Relaxed structures: YB

In YB, every B atom was replaced by C or Cl. Each began in the structure of YB, and the atoms and the lattice relaxed within its symmetry.

YB (R-3m), relaxed in OFR2 (VASP):
{"group": "R-3m", "cell": {"a": 3.337, "c": 21.08}, "sites": [["B", "6c", 0, 0, 0.3327], ["Y", "6c", 0, 0, 0.0885]]}

YB (R-3m), relaxed in HSE03 (our DFT code):
{"group": "R-3m", "cell": {"a": 3.344, "c": 21.263}, "sites": [["B", "6c", 0, 0, 0.3327], ["Y", "6c", 0, 0, 0.0873]]}

YC (R-3m), unstable to distortion according to a learned potential, relaxed in r2SCAN (our DFT code):
{"group": "R-3m", "cell": {"a": 3.423, "c": 19.748}, "sites": [["C", "6c", 0, 0, 0.3328], ["Y", "6c", 0, 0, 0.0836]]}

YC (R-3m), unstable to distortion according to a learned potential, relaxed in PBEsol (our DFT code):
{"group": "R-3m", "cell": {"a": 3.33, "c": 19.758}, "sites": [["C", "6c", 0, 0, 0.3333], ["Y", "6c", 0, 0, 0.0839]]}

YC (R-3m), unstable to distortion according to a learned potential, relaxed in OFR2 (VASP):
{"group": "R-3m", "cell": {"a": 3.405, "c": 19.613}, "sites": [["C", "6c", 0, 0, 0.333], ["Y", "6c", 0, 0, 0.0842]]}

YC (R-3m), unstable to distortion according to a learned potential, relaxed in HSE06 (our DFT code):
{"group": "R-3m", "cell": {"a": 3.394, "c": 19.695}, "sites": [["C", "6c", 0, 0, 0.3318], ["Y", "6c", 0, 0, 0.0835]]}

YC (R-3m), unstable to distortion according to a learned potential, relaxed in HSE03 (our DFT code):
{"group": "R-3m", "cell": {"a": 3.391, "c": 19.74}, "sites": [["C", "6c", 0, 0, 0.3323], ["Y", "6c", 0, 0, 0.0835]]}

YCl (R-3m), relaxed in r2SCAN (our DFT code):
{"group": "R-3m", "cell": {"a": 3.763, "c": 28.604}, "sites": [["Cl", "6c", 0, 0, 0.39], ["Y", "6c", 0, 0, 0.1168]]}

YCl (R-3m), relaxed in PBEsol (our DFT code):
{"group": "R-3m", "cell": {"a": 3.665, "c": 29.615}, "sites": [["Cl", "6c", 0, 0, 0.3934], ["Y", "6c", 0, 0, 0.119]]}

YCl (R-3m), relaxed in OFR2 (VASP):
{"group": "R-3m", "cell": {"a": 3.692, "c": 28.043}, "sites": [["Cl", "6c", 0, 0, 0.3877], ["Y", "6c", 0, 0, 0.1162]]}

YCl (R-3m), relaxed in HSE06 (our DFT code):
{"group": "R-3m", "cell": {"a": 3.769, "c": 30.409}, "sites": [["Cl", "6c", 0, 0, 0.3964], ["Y", "6c", 0, 0, 0.1197]]}

YCl (R-3m), relaxed in HSE03 (our DFT code):
{"group": "R-3m", "cell": {"a": 3.765, "c": 30.42}, "sites": [["Cl", "6c", 0, 0, 0.3965], ["Y", "6c", 0, 0, 0.1197]]}

YC (R-3m), held on the lattice of YB, relaxed in r2SCAN (our DFT code):
{"group": "R-3m", "cell": {"a": 3.347, "c": 21.303}, "sites": [["C", "6c", 0, 0, 0.3333], ["Y", "6c", 0, 0, 0.0797]]}

YC (R-3m), held on the lattice of YB, relaxed in PBEsol (our DFT code):
{"group": "R-3m", "cell": {"a": 3.292, "c": 21.273}, "sites": [["C", "6c", 0, 0, 0.3333], ["Y", "6c", 0, 0, 0.0795]]}

YC (R-3m), held on the lattice of YB, relaxed in OFR2 (VASP):
{"group": "R-3m", "cell": {"a": 3.337, "c": 21.08}, "sites": [["C", "6c", 0, 0, 0.3333], ["Y", "6c", 0, 0, 0.0806]]}

YC (R-3m), held on the lattice of YB, relaxed in HSE06 (our DFT code):
{"group": "R-3m", "cell": {"a": 3.347, "c": 21.196}, "sites": [["C", "6c", 0, 0, 0.3333], ["Y", "6c", 0, 0, 0.0792]]}

YC (R-3m), held on the lattice of YB, relaxed in HSE03 (our DFT code):
{"group": "R-3m", "cell": {"a": 3.344, "c": 21.262}, "sites": [["C", "6c", 0, 0, 0.3333], ["Y", "6c", 0, 0, 0.079]]}
